Relaxed structures from a DFT study of these cases:
- MoCl5 adsorbed on a full inhibitor layer of butanethiol (bound by BuSH → C4H9S* + ½ H2; 6.1 per nm²) on bare Cu(111)
- the reaction [C4H9S]* + MoCl5 → Cl* + [C4H9S]MoCl4 at a full inhibitor layer of butanethiol (bound by BuSH → C4H9S* + ½ H2; 6.1 per nm²) on bare Cu(111)
- MoCl5 adsorbed on a full inhibitor layer of butanethiol (bound by BuSH → C4H9S* + ½ H2; 6.1 per nm²), less one molecule per cell, on bare Cu(111)
- the reaction [C4H9S]* + MoCl5 → Cl* + [C4H9S]MoCl4 at a full inhibitor layer of butanethiol (bound by BuSH → C4H9S* + ½ H2; 6.1 per nm²), less one molecule per cell, on bare Cu(111)
- the reaction MoCl5 → MoCl5* (between the inhibitors) at a full inhibitor layer of butanethiol (bound by BuSH → C4H9S* + ½ H2; 6.1 per nm²), less one molecule per cell, on bare Cu(111)
- the reaction MoCl5 → MoCl4* + Cl* at a full inhibitor layer of butanethiol (bound by BuSH → C4H9S* + ½ H2; 6.1 per nm²), less one molecule per cell, on bare Cu(111)

They can include metastable forms and reference structures, such as a clean host or a free molecule. Learned potentials proposed many of the starting structures, and made any amorphous part.

A slab (C32Cu108H72S8), relaxed in r2SCAN+rVV10 with the first 54 atoms held:
220
Lattice="13.0813 0 0 -6.5407 11.3288 0 0 0 27.5" pbc="T T F"
Cu 2.907 0 6
Cu 7.267 0 6
Cu 11.628 0 6
Cu 0.727 1.259 6
Cu 5.087 1.259 6
Cu 9.448 1.259 6
Cu -1.454 2.518 6
Cu 2.907 2.518 6
Cu 7.267 2.518 6
Cu 0.727 3.776 6
Cu 5.087 3.776 6
Cu 9.448 3.776 6
Cu -1.454 5.035 6
Cu 2.907 5.035 6
Cu 7.267 5.035 6
Cu -3.634 6.294 6
Cu 0.727 6.294 6
Cu 5.087 6.294 6
Cu -1.454 7.553 6
Cu 2.907 7.553 6
Cu 7.267 7.553 6
Cu -3.634 8.811 6
Cu 0.727 8.811 6
Cu 5.087 8.811 6
Cu -5.814 10.07 6
Cu -1.453 10.07 6
Cu 2.907 10.07 6
Cu 1.454 0 8.055
Cu 5.814 0 8.055
Cu 10.174 0 8.055
Cu -0.727 1.259 8.055
Cu 3.634 1.259 8.055
Cu 7.994 1.259 8.055
Cu 1.454 2.518 8.055
Cu 5.814 2.518 8.055
Cu 10.174 2.518 8.055
Cu -0.727 3.776 8.055
Cu 3.634 3.776 8.055
Cu 7.994 3.776 8.055
Cu -2.907 5.035 8.055
Cu 1.454 5.035 8.055
Cu 5.814 5.035 8.055
Cu -0.727 6.294 8.055
Cu 3.634 6.294 8.055
Cu 7.994 6.294 8.055
Cu -2.907 7.553 8.055
Cu 1.454 7.553 8.055
Cu 5.814 7.553 8.055
Cu -5.087 8.811 8.055
Cu -0.727 8.811 8.055
Cu 3.634 8.811 8.055
Cu -2.907 10.07 8.055
Cu 1.454 10.07 8.055
Cu 5.814 10.07 8.055
Cu 2.172 1.246 10.132
Cu 6.529 1.237 10.127
Cu 10.878 1.242 10.126
Cu -0.014 2.497 10.082
Cu 4.359 2.525 10.109
Cu 8.711 2.512 10.091
Cu 2.187 3.738 10.096
Cu 6.529 3.744 10.098
Cu 10.885 3.76 10.087
Cu -0.037 5.019 10.089
Cu 4.361 5.025 10.1
Cu 8.718 5.031 10.108
Cu -2.191 6.294 10.106
Cu 2.186 6.294 10.091
Cu 6.521 6.303 10.101
Cu -0.012 7.538 10.079
Cu 4.361 7.524 10.121
Cu 8.718 7.538 10.098
Cu -2.194 8.797 10.14
Cu 2.169 8.791 10.135
Cu 6.531 8.812 10.136
Cu -4.358 10.079 10.109
Cu 0.004 10.057 10.1
Cu 4.365 10.067 10.101
Cu -2.181 11.305 10.1
Cu 2.178 11.305 10.093
Cu 6.54 11.317 10.114
Cu 5.08 1.27 12.126
Cu 9.421 1.253 12.139
Cu 11.6 2.561 12.107
Cu 9.432 3.739 12.143
Cu 0.731 3.781 12.081
Cu 2.874 5.011 12.089
Cu 7.279 5.021 12.069
Cu 0.734 6.24 12.079
Cu 7.261 7.476 12.144
Cu -3.631 8.812 12.149
Cu 2.899 10.093 12.125
Cu 0.76 1.291 12.155
Cu 2.923 2.578 12.201
Cu 7.26 2.555 12.163
Cu 5.105 3.762 12.191
Cu -1.439 5.014 12.151
Cu -3.634 6.32 12.17
Cu 5.092 6.268 12.21
Cu 2.876 7.443 12.192
Cu -1.436 7.478 12.157
Cu 0.725 8.756 12.155
Cu 5.089 8.785 12.15
Cu -5.805 10.13 12.152
Cu -1.442 10.113 12.151
Cu -3.59 11.308 12.179
Cu 0.728 11.26 12.154
Cu 5.067 11.286 12.171
S -0.698 1.211 13.874
S 7.883 1.243 13.939
S -0.808 8.826 13.918
S 3.583 8.761 13.895
S 7.898 8.771 13.893
S 3.115 1.259 14.036
S -2.864 5.037 13.956
S 5.123 4.984 14.097
H -0.015 5.892 14.505
H -0.059 4.15 14.714
H 7.33 4.159 14.682
H 7.256 5.928 14.761
H 5.175 0.407 14.999
C 6.725 5.006 15.018
H 9.867 0.452 15.063
H 5.106 2.18 15.053
H 9.749 2.223 15.111
C 4.534 1.264 15.223
C -0.295 5.099 15.212
H -3.445 7.783 15.221
H 0.954 9.795 15.239
C 9.193 1.292 15.25
H 4.971 7.406 15.29
H 1.007 8.028 15.29
C -4.035 8.695 15.343
H 5.527 9.086 15.273
H -3.364 9.553 15.256
H -5.791 11.268 15.293
C 4.649 8.448 15.374
C 0.346 8.894 15.363
C -0.151 0.522 15.496
C -1.783 5.174 15.471
H 2.336 5.939 15.465
H 2.286 4.204 15.685
H 5.592 11.18 15.829
H -2.059 6.125 15.934
H -2.118 4.366 16.128
H 0.918 2.256 16.15
C 2.033 5.154 16.165
C 0.099 1.623 16.507
C 6.466 4.925 16.511
C 0.543 5.234 16.478
C 3.969 1.201 16.633
C 8.548 1.206 16.618
H -0.79 2.262 16.575
C -4.816 8.707 16.643
H 3.409 9.699 16.608
H 3.349 0.3 16.726
H 7.992 0.265 16.697
H 7.803 2.003 16.722
H 5.891 4.017 16.731
H 7.545 7.881 16.651
H -1.097 8.021 16.687
H 3.067 7.985 16.743
C 3.882 8.71 16.655
C -0.45 8.904 16.654
H -5.408 9.626 16.703
H -1.122 9.77 16.657
H 3.294 2.053 16.786
H 5.832 5.765 16.82
H 8.387 4.091 17.012
H 0.309 6.184 16.971
H 2.648 5.251 17.065
H 8.329 5.834 17.091
H 0.264 4.448 17.188
C 7.756 4.93 17.325
H 5.717 0.357 17.573
H 10.31 0.503 17.638
H 5.646 2.1 17.643
C 5.033 1.197 17.726
H 10.111 2.243 17.676
H 1.33 0.44 17.816
C 9.562 1.297 17.754
H -3.342 7.679 17.832
H -3.162 9.418 17.82
H 5.571 9.386 17.8
C 0.432 1.064 17.888
H 5.287 7.665 17.909
H 1.115 8.069 17.87
C -3.908 8.618 17.866
C 4.778 8.635 17.887
C 0.438 8.929 17.894
H 1.082 9.814 17.863
H 12.704 0.402 18.218
H 1.455 2.832 18.613
C 7.484 4.855 18.821
C 0.652 2.158 18.923
C 4.421 1.123 19.119
C 8.901 1.197 19.123
H -0.251 2.76 19.053
H 6.925 3.949 19.071
H 3.786 0.237 19.222
H 8.344 0.262 19.223
H 6.881 5.705 19.151
H 7.656 7.917 19.248
C -4.68 8.712 19.175
C 4.014 8.842 19.187
C -0.36 8.912 19.191
H -5.209 9.666 19.246
H -1.043 9.763 19.245
H 3.504 9.809 19.192
H 3.794 1.996 19.318
H 8.194 2.015 19.271
H -0.96 8.001 19.266
H 3.254 8.069 19.323
H 8.407 4.853 19.405
H 5.188 1.076 19.895
H 9.636 1.238 19.93
H 0.921 1.743 19.896
H -4.016 8.631 20.038
H 4.681 8.812 20.051
H 0.296 8.953 20.062

A slab (C32Cl5Cu108H72MoS8, net moment 2.8 μB), relaxed in r2SCAN+rVV10 with the first 54 atoms held:
226
Lattice="13.0813 0 0 -6.5407 11.3288 0 0 0 30" pbc="T T F"
Cu 2.907 0 6
Cu 7.267 0 6
Cu 11.628 0 6
Cu 0.727 1.259 6
Cu 5.087 1.259 6
Cu 9.448 1.259 6
Cu -1.454 2.518 6
Cu 2.907 2.518 6
Cu 7.267 2.518 6
Cu 0.727 3.776 6
Cu 5.087 3.776 6
Cu 9.448 3.776 6
Cu -1.454 5.035 6
Cu 2.907 5.035 6
Cu 7.267 5.035 6
Cu -3.634 6.294 6
Cu 0.727 6.294 6
Cu 5.087 6.294 6
Cu -1.454 7.553 6
Cu 2.907 7.553 6
Cu 7.267 7.553 6
Cu -3.634 8.811 6
Cu 0.727 8.811 6
Cu 5.087 8.811 6
Cu -5.814 10.07 6
Cu -1.453 10.07 6
Cu 2.907 10.07 6
Cu 1.454 0 8.056
Cu 5.814 0 8.056
Cu 10.174 0 8.056
Cu -0.727 1.259 8.056
Cu 3.634 1.259 8.056
Cu 7.994 1.259 8.056
Cu 1.454 2.518 8.056
Cu 5.814 2.518 8.056
Cu 10.174 2.518 8.056
Cu -0.727 3.776 8.056
Cu 3.634 3.776 8.056
Cu 7.994 3.776 8.056
Cu -2.907 5.035 8.056
Cu 1.454 5.035 8.056
Cu 5.814 5.035 8.056
Cu -0.727 6.294 8.056
Cu 3.634 6.294 8.056
Cu 7.994 6.294 8.056
Cu -2.907 7.553 8.056
Cu 1.454 7.553 8.056
Cu 5.814 7.553 8.056
Cu -5.087 8.811 8.056
Cu -0.727 8.811 8.056
Cu 3.634 8.811 8.056
Cu -2.907 10.07 8.056
Cu 1.454 10.07 8.056
Cu 5.814 10.07 8.056
Cu 4.344 0.001 10.073
Cu 6.542 1.248 10.109
Cu 10.893 1.247 10.129
Cu 2.15 1.261 10.125
Cu -0.004 2.517 10.106
Cu 4.35 2.521 10.11
Cu 8.736 2.526 10.099
Cu 2.187 3.738 10.124
Cu -2.171 3.76 10.107
Cu 6.537 3.752 10.081
Cu 0.01 5.02 10.146
Cu 4.364 5.021 10.114
Cu 8.726 5.021 10.099
Cu -2.172 6.284 10.099
Cu 2.169 6.284 10.13
Cu 6.532 6.289 10.084
Cu 0.002 7.527 10.114
Cu 4.351 7.525 10.103
Cu 8.714 7.537 10.085
Cu -2.195 8.801 10.116
Cu 2.16 8.793 10.14
Cu 6.515 8.797 10.135
Cu -4.373 10.061 10.088
Cu 0 10.066 10.101
Cu 4.35 10.058 10.089
Cu 2.181 11.31 10.099
Cu 6.537 11.306 10.1
Cu 5.161 1.293 12.108
Cu 9.462 1.264 12.149
Cu 7.298 2.581 12.115
Cu 2.94 4.988 12.114
Cu 7.326 5.024 12.079
Cu -3.633 6.332 12.105
Cu -1.461 7.502 12.132
Cu 7.251 7.468 12.132
Cu -3.639 8.814 12.147
Cu 2.886 10.101 12.138
Cu -1.516 10.187 12.088
Cu 5.056 11.232 12.132
Cu -3.718 11.308 12.098
Cu 0.69 1.242 12.163
Cu -1.439 2.542 12.155
Cu 5.1 3.737 12.166
Cu 0.78 3.759 12.171
Cu 9.481 3.754 12.178
Cu -1.374 5.019 12.156
Cu 0.76 6.259 12.227
Cu 5.085 6.297 12.163
Cu 2.897 7.443 12.183
Cu 0.705 8.796 12.173
Cu 5.062 8.77 12.16
Cu 7.24 10.083 12.158
Cu 0.73 11.275 12.16
Cu 2.934 2.484 12.253
S -0.899 9.03 13.825
S 12.258 1.039 13.915
S 3.881 1.086 13.898
S 7.965 1.253 13.889
S -2.787 4.998 13.883
S 6.015 4.999 13.872
S 7.925 8.731 13.88
S 3.501 8.797 13.882
Cl 1.403 3.401 14.404
Cl 0.541 6.468 14.59
H 7.883 5.774 15.149
H 7.766 4.007 15.164
H -3.279 8.048 15.232
H -6.092 10.795 15.206
H 9.954 1.316 15.251
H 5.547 2.117 15.255
H -1.255 3.828 15.319
C 7.203 4.933 15.305
H 5.132 7.785 15.306
H 0.967 9.294 15.31
H 5.26 9.557 15.314
H -0.084 10.737 15.257
C 0.175 0.507 15.39
C 8.97 0.87 15.397
H 1.078 1.117 15.385
C 4.467 2.014 15.392
H 4.006 3.001 15.355
C 4.569 8.717 15.393
C -4.091 8.761 15.394
C -0.065 9.649 15.362
H -3.669 9.77 15.422
H 2.547 11.114 15.389
C -2.26 4.227 15.484
H 10.141 3.388 15.645
Cl 3.508 5.573 15.698
Mo 1.383 4.996 16.269
H -1.58 6 16.5
H 11.532 0.123 16.621
H 4.543 0.261 16.636
C 8.273 1.37 16.647
H 8.135 2.453 16.58
C 6.483 4.991 16.635
C -2.331 5.214 16.634
H 9.777 5.712 16.622
H 7.815 7.413 16.582
H 2.937 8.016 16.61
C 8.171 8.445 16.63
H 7.274 9.066 16.64
C -0.756 9.18 16.625
H -1.804 9.482 16.606
C 12.466 0.695 16.669
H 7.269 0.941 16.699
H 3.029 1.157 16.729
C 4.116 1.269 16.663
H 5.763 4.174 16.697
H 5.893 5.909 16.688
H -0.728 8.089 16.676
C 3.73 8.765 16.656
H 3.244 9.741 16.732
H -0.89 1.751 16.77
H 8.071 4.066 17.773
C 7.418 4.94 17.837
H 8.084 5.805 17.819
H 5.059 7.543 17.815
H 0.987 9.516 17.84
H 6.943 10.533 17.833
H -0.148 10.858 17.817
C 0.184 0.269 17.897
H 1.146 0.782 17.891
C 9.052 1.025 17.914
H 10.037 1.497 17.87
C 4.617 2.016 17.896
H 5.709 2.098 17.851
H 4.221 3.035 17.874
Cl 1.477 3.275 17.861
H -3.211 8.034 17.882
C 4.589 8.53 17.896
C -4.102 8.67 17.907
H 5.403 9.259 17.911
H -3.738 9.704 17.912
C -0.079 9.767 17.863
H 2.696 11.276 17.935
H -1.131 4.053 18.003
C -2.127 4.509 17.975
Cl 1.011 6.523 18.009
H 10.239 3.682 18.054
H -1.572 6.262 19.107
C 12.536 0.568 19.199
C 4.201 1.343 19.195
C 8.346 1.432 19.2
H 8.176 2.51 19.244
H 6.039 4.017 19.237
C 6.649 4.918 19.152
C -2.284 5.439 19.169
H 5.975 5.775 19.227
H -3.291 5.861 19.218
H 7.801 7.389 19.215
H 3.024 7.851 19.233
C 8.2 8.404 19.189
C 3.803 8.613 19.198
C -0.681 9.285 19.177
H -1.753 9.481 19.221
H 11.582 0.035 19.251
H 4.58 0.321 19.253
H 7.374 0.942 19.294
H 3.112 1.308 19.277
H -0.748 1.638 19.289
H -0.53 8.213 19.302
H 7.355 9.087 19.297
H 3.321 9.588 19.308
H 7.326 4.947 20.009
H -0.214 9.789 20.026
H 0.051 0.27 20.063
H 8.943 1.157 20.072
H 4.578 1.888 20.063
H -2.097 4.909 20.104
H -4.24 8.53 20.063
H 4.461 8.474 20.059

A slab (C32Cu108H72S8), relaxed in r2SCAN+rVV10 with the first 54 atoms held:
220
Lattice="13.0813 0 0 -6.5407 11.3288 0 0 0 27.5" pbc="T T F"
Cu 2.907 0 6
Cu 7.267 0 6
Cu 11.628 0 6
Cu 0.727 1.259 6
Cu 5.087 1.259 6
Cu 9.448 1.259 6
Cu -1.454 2.518 6
Cu 2.907 2.518 6
Cu 7.267 2.518 6
Cu 0.727 3.776 6
Cu 5.087 3.776 6
Cu 9.448 3.776 6
Cu -1.454 5.035 6
Cu 2.907 5.035 6
Cu 7.267 5.035 6
Cu -3.634 6.294 6
Cu 0.727 6.294 6
Cu 5.087 6.294 6
Cu -1.454 7.553 6
Cu 2.907 7.553 6
Cu 7.267 7.553 6
Cu -3.634 8.811 6
Cu 0.727 8.811 6
Cu 5.087 8.811 6
Cu -5.814 10.07 6
Cu -1.453 10.07 6
Cu 2.907 10.07 6
Cu 1.454 0 8.055
Cu 5.814 0 8.055
Cu 10.174 0 8.055
Cu -0.727 1.259 8.055
Cu 3.634 1.259 8.055
Cu 7.994 1.259 8.055
Cu 1.454 2.518 8.055
Cu 5.814 2.518 8.055
Cu 10.174 2.518 8.055
Cu -0.727 3.776 8.055
Cu 3.634 3.776 8.055
Cu 7.994 3.776 8.055
Cu -2.907 5.035 8.055
Cu 1.454 5.035 8.055
Cu 5.814 5.035 8.055
Cu -0.727 6.294 8.055
Cu 3.634 6.294 8.055
Cu 7.994 6.294 8.055
Cu -2.907 7.553 8.055
Cu 1.454 7.553 8.055
Cu 5.814 7.553 8.055
Cu -5.087 8.811 8.055
Cu -0.727 8.811 8.055
Cu 3.634 8.811 8.055
Cu -2.907 10.07 8.055
Cu 1.454 10.07 8.055
Cu 5.814 10.07 8.055
Cu 13.068 0.006 10.138
Cu 2.163 1.247 10.129
Cu 6.53 1.247 10.111
Cu 10.873 1.23 10.135
Cu -0.005 2.512 10.101
Cu 4.343 2.503 10.083
Cu 8.713 2.503 10.097
Cu 10.902 3.75 10.095
Cu 2.183 3.781 10.145
Cu 6.538 3.757 10.09
Cu -0.02 5.001 10.127
Cu 4.35 5.039 10.087
Cu 8.737 5.022 10.094
Cu -2.176 6.294 10.119
Cu 2.19 6.268 10.086
Cu 6.529 6.307 10.122
Cu -0.014 7.528 10.069
Cu 4.379 7.543 10.119
Cu 8.722 7.529 10.102
Cu -2.194 8.792 10.14
Cu 2.164 8.808 10.093
Cu 6.531 8.806 10.095
Cu 4.356 10.047 10.087
Cu -4.369 10.057 10.117
Cu -0.022 10.062 10.089
Cu -2.187 11.3 10.119
Cu 2.174 11.313 10.077
Cu 5.127 1.272 12.122
Cu 11.574 2.446 12.127
Cu 2.913 2.565 12.137
Cu 9.448 3.703 12.119
Cu 5.096 3.799 12.069
Cu 7.278 5.052 12.073
Cu 0.751 6.265 12.076
Cu 2.883 7.554 12.069
Cu 0.731 8.763 12.094
Cu 2.853 10.053 12.118
Cu 7.215 10.104 12.126
Cu 0.717 11.254 12.1
Cu 9.399 1.231 12.177
Cu 0.692 1.26 12.209
Cu 7.234 2.615 12.161
Cu 0.757 3.81 12.196
Cu -1.443 4.996 12.165
Cu 2.921 5.04 12.238
Cu -3.63 6.314 12.152
Cu 5.123 6.285 12.209
Cu -1.39 7.483 12.195
Cu 7.262 7.54 12.16
Cu -3.585 8.771 12.156
Cu 5.099 8.778 12.172
Cu -1.423 10.066 12.197
Cu -3.664 11.255 12.155
Cu 5.027 11.283 12.188
S 3.712 1.124 13.851
S 7.82 1.325 13.883
S 10.083 5.025 13.9
S -4.991 8.751 13.914
S 0.035 2.64 13.971
S 4.287 9.93 13.971
S 3.972 5.837 14.099
S -1.064 8.766 14.052
H 1.392 8.678 14.273
H 4.677 3.625 14.836
H 7.963 6.558 14.936
C 0.552 8.847 14.96
H 5.47 0.044 15.067
H 11.74 0.536 15.11
H 5.938 4.845 15.094
H 2.072 2.423 15.217
C 4.867 4.641 15.194
H -0.966 4.956 15.188
H 6.254 10.446 15.238
H 8.811 2.949 15.323
H -1.821 6.504 15.345
C 8.188 7.553 15.322
H 0.642 9.878 15.315
C 5.22 10.793 15.321
C 4.561 0.555 15.387
H 9.731 1.435 15.361
C 8.726 1.863 15.401
C -1.941 5.418 15.362
C 1.03 2.222 15.472
H 0.923 1.145 15.619
H -3.848 7.569 15.649
H 0.605 6.834 15.688
H -3.153 10.12 15.66
H 4.846 1.47 15.91
C 0.61 7.85 16.099
H 6.219 7.953 16.061
C -2.847 10.991 16.247
H 2.744 7.902 16.323
C 7.249 7.96 16.437
H 2.779 0.188 16.542
H 0.781 4.067 16.541
C 7.963 1.429 16.636
H 6.928 1.777 16.559
C 4.392 4.834 16.624
C -2.582 4.928 16.647
H 9.434 5.186 16.648
H 7.914 0.334 16.673
C 0.602 2.996 16.701
H 10.55 3.835 16.684
H 3.306 4.686 16.662
H -0.287 7.944 16.723
H 7.471 8.99 16.741
C 4.618 10.475 16.676
H 3.568 10.791 16.694
H 4.61 9.391 16.834
H -0.476 2.882 16.867
H 4.563 5.877 16.922
C 1.859 8.051 16.952
H -1.148 10.07 17.188
H 1.896 9.09 17.3
H 4.802 2.864 17.392
H 7.057 6.03 17.372
H 6.155 3.967 17.52
C -2.091 10.538 17.494
H 11.938 0.906 17.637
C 5.065 3.902 17.627
C 7.372 7.043 17.649
H -3.163 8.679 17.735
H 2.438 2.692 17.781
H 1.859 6.068 17.82
H 6.423 10.823 17.792
C 5.377 11.153 17.812
C 8.57 1.96 17.929
C 1.366 2.519 17.935
H 8.536 3.055 17.921
H -0.843 5.314 17.861
C -1.918 5.52 17.886
H -2.017 6.612 17.858
H 8.426 6.967 17.939
H 1.246 1.435 18.031
H 9.632 1.691 17.976
H 4.722 0.084 18.098
C 1.897 7.109 18.147
C -2.904 9.559 18.328
H 5.495 7.596 18.583
H 2.81 7.236 18.735
H -3.841 10.012 18.666
H 1.044 7.281 18.81
C 6.558 7.543 18.833
H 6.787 1.724 19.133
C 4.662 4.22 19.061
H 6.879 8.546 19.123
H 7.871 0.337 19.187
C 7.84 1.43 19.155
C 0.906 3.194 19.219
H 10.666 3.896 19.236
H 3.577 4.181 19.179
H 1.033 4.278 19.169
C -2.519 4.982 19.179
H 9.495 5.211 19.241
H -2.357 9.219 19.21
C 4.769 10.865 19.179
H 3.738 11.222 19.231
H 4.985 5.225 19.34
H -0.154 2.996 19.402
H 4.754 9.793 19.383
H 6.666 6.893 19.704
H 5.101 3.517 19.773
H 11.872 0.022 19.979
H 8.276 1.807 20.083
H 1.467 2.833 20.083
H -2.032 5.412 20.057

A slab (C32Cl5Cu108H72MoS8, net moment 2 μB), relaxed in r2SCAN+rVV10 with the first 54 atoms held:
226
Lattice="13.0813 0 0 -6.5407 11.3288 0 0 0 30" pbc="T T F"
Cu 2.907 0 6
Cu 7.267 0 6
Cu 11.628 0 6
Cu 0.727 1.259 6
Cu 5.087 1.259 6
Cu 9.448 1.259 6
Cu -1.454 2.518 6
Cu 2.907 2.518 6
Cu 7.267 2.518 6
Cu 0.727 3.776 6
Cu 5.087 3.776 6
Cu 9.448 3.776 6
Cu -1.454 5.035 6
Cu 2.907 5.035 6
Cu 7.267 5.035 6
Cu -3.634 6.294 6
Cu 0.727 6.294 6
Cu 5.087 6.294 6
Cu -1.454 7.553 6
Cu 2.907 7.553 6
Cu 7.267 7.553 6
Cu -3.634 8.811 6
Cu 0.727 8.811 6
Cu 5.087 8.811 6
Cu -5.814 10.07 6
Cu -1.453 10.07 6
Cu 2.907 10.07 6
Cu 1.454 0 8.056
Cu 5.814 0 8.056
Cu 10.174 0 8.056
Cu -0.727 1.259 8.056
Cu 3.634 1.259 8.056
Cu 7.994 1.259 8.056
Cu 1.454 2.518 8.056
Cu 5.814 2.518 8.056
Cu 10.174 2.518 8.056
Cu -0.727 3.776 8.056
Cu 3.634 3.776 8.056
Cu 7.994 3.776 8.056
Cu -2.907 5.035 8.056
Cu 1.454 5.035 8.056
Cu 5.814 5.035 8.056
Cu -0.727 6.294 8.056
Cu 3.634 6.294 8.056
Cu 7.994 6.294 8.056
Cu -2.907 7.553 8.056
Cu 1.454 7.553 8.056
Cu 5.814 7.553 8.056
Cu -5.087 8.811 8.056
Cu -0.727 8.811 8.056
Cu 3.634 8.811 8.056
Cu -2.907 10.07 8.056
Cu 1.454 10.07 8.056
Cu 5.814 10.07 8.056
Cu 2.177 1.247 10.108
Cu 6.526 1.263 10.132
Cu 10.887 1.252 10.115
Cu -0.01 2.502 10.095
Cu 4.354 2.521 10.095
Cu 8.708 2.521 10.127
Cu 6.546 3.748 10.112
Cu 2.156 3.76 10.139
Cu 10.892 3.764 10.087
Cu -0.016 5.005 10.139
Cu 4.349 5.014 10.1
Cu 8.719 5.029 10.107
Cu -2.173 6.291 10.079
Cu 2.19 6.285 10.111
Cu 6.546 6.287 10.091
Cu 0.003 7.54 10.078
Cu 8.719 7.54 10.081
Cu 4.344 7.551 10.118
Cu -2.189 8.802 10.131
Cu 6.537 8.806 10.103
Cu -4.369 10.062 10.085
Cu -0.009 10.061 10.091
Cu 4.349 10.055 10.089
Cu -6.537 11.325 10.12
Cu -2.174 11.305 10.094
Cu 2.172 11.318 10.084
Cu 2.163 8.795 10.15
Cu 11.633 0.009 12.127
Cu 5.064 1.266 12.142
Cu 9.466 1.264 12.145
Cu 11.58 2.528 12.115
Cu 2.917 2.559 12.138
Cu 5.103 3.79 12.132
Cu 7.296 5.056 12.105
Cu 0.73 6.257 12.097
Cu 5.083 6.294 12.085
Cu -3.606 6.365 12.107
Cu -1.423 7.505 12.126
Cu 7.27 7.493 12.141
Cu 5.137 8.738 12.144
Cu -3.619 8.796 12.13
Cu 2.82 10.086 12.13
Cu -3.634 11.244 12.104
Cu 0.681 11.306 12.105
Cu 0.766 1.254 12.161
Cu 0.689 3.771 12.229
Cu 9.466 3.765 12.158
Cu -1.466 5.039 12.16
Cu 2.906 5.027 12.166
Cu 2.899 7.52 12.217
Cu 0.714 8.787 12.163
Cu -5.821 10.125 12.151
Cu -1.456 10.1 12.177
Cu 7.262 2.522 12.255
S 4.348 10.023 13.785
S 3.52 1.155 13.868
S -0.088 2.35 13.948
S 9.997 5.204 13.939
S -5.072 8.883 13.878
S 8.158 1.253 13.954
S -0.72 8.928 13.956
Cl 6.477 4.231 14.055
Cl 3.255 4.342 14.491
Cl 2.353 7.32 14.559
H -0.921 5.855 14.861
H 9.083 3.187 15.053
H -3.235 9.884 15.071
H 5.344 1.946 15.214
C -1.761 5.258 15.227
H 1.313 9.355 15.189
H 5.15 0.182 15.287
H 11.569 0.405 15.288
C 4.628 1.134 15.348
H -1.439 4.219 15.314
H 0.18 10.684 15.34
C 8.947 2.152 15.373
H 1.755 2.425 15.449
C -4.004 9.166 15.36
C 0.271 9.6 15.375
C 4.897 10.66 15.412
H 9.929 1.693 15.503
H -3.52 8.205 15.545
C 0.731 2.774 15.56
H 0.739 3.863 15.626
H 5.879 10.208 15.557
S 5.486 7.141 15.709
Mo 3.628 5.947 16.105
H 7.756 6.953 16.332
H -5.116 10.682 16.381
H 3 10.841 16.414
H 7.195 2.653 16.493
H -2.414 6.86 16.512
H 3.718 9.242 16.518
C -4.817 9.642 16.549
C 3.949 10.31 16.543
C 8.105 2.058 16.627
H 6.907 5.422 16.586
C -2.286 5.774 16.556
H 7.336 9.07 16.621
H 3.041 0.553 16.685
H 0.104 1.065 16.703
C 3.868 1.267 16.653
H 3.443 2.267 16.72
C 6.851 6.499 16.746
H -0.123 7.927 16.654
C -0.219 9.017 16.682
H 7.786 1.023 16.784
C 0.062 2.155 16.769
H -1.003 2.421 16.789
H 9.807 5.346 16.756
H -1.284 9.239 16.813
Cl 4.667 4.341 17.49
H -0.336 5.844 17.457
H 5.695 1.67 17.683
H 9.159 3.583 17.727
H -1.178 4.327 17.66
C -1.317 5.409 17.675
H 1.623 9.241 17.735
H 5.172 0.008 17.801
C 4.816 1.042 17.829
H -3.086 10.032 17.771
H 0.598 10.656 17.815
H 11.341 0.411 17.903
C 8.858 2.539 17.865
Cl 2.321 6.618 17.874
C -4.046 9.516 17.86
C 0.589 9.562 17.854
H 5.57 10.174 17.932
C 4.594 10.667 17.881
H 9.787 1.966 17.968
H 0.915 3.697 18.021
H -3.804 8.461 18.028
H 1.732 2.164 18.127
C 0.741 2.617 18.063
C 6.648 6.843 18.212
H 6.637 7.928 18.339
H 5.669 6.482 18.532
H 8.702 6.599 18.798
H 7.741 5.141 18.901
H -5.057 11.128 18.889
C 8.03 2.404 19.137
H 7.101 2.975 19.065
C -1.771 5.825 19.065
C 7.721 6.218 19.091
H -2.007 6.891 19.107
H 3.557 9.213 19.115
C -4.807 10.078 19.052
C 3.769 10.285 19.1
H 2.814 10.815 19.112
C 4.222 1.344 19.197
C 0.065 9.104 19.205
H 7.338 9.545 19.224
H 7.757 1.36 19.315
C -0.06 2.28 19.315
H 3.917 2.389 19.264
H -1.051 2.743 19.288
H 0.103 8.016 19.286
H 3.354 0.723 19.409
H -0.207 1.203 19.421
H -2.662 5.272 19.368
H -0.974 9.415 19.355
H -0.99 5.631 19.803
H 4.959 1.16 19.983
H 8.579 2.76 20.011
H 0.658 9.518 20.023
H -4.218 10.011 19.968
H 4.299 10.537 20.022
H 0.449 2.636 20.212
C 7.485 6.473 20.572
H 7.455 7.543 20.79
H 6.533 6.043 20.89
H 8.274 6.032 21.184
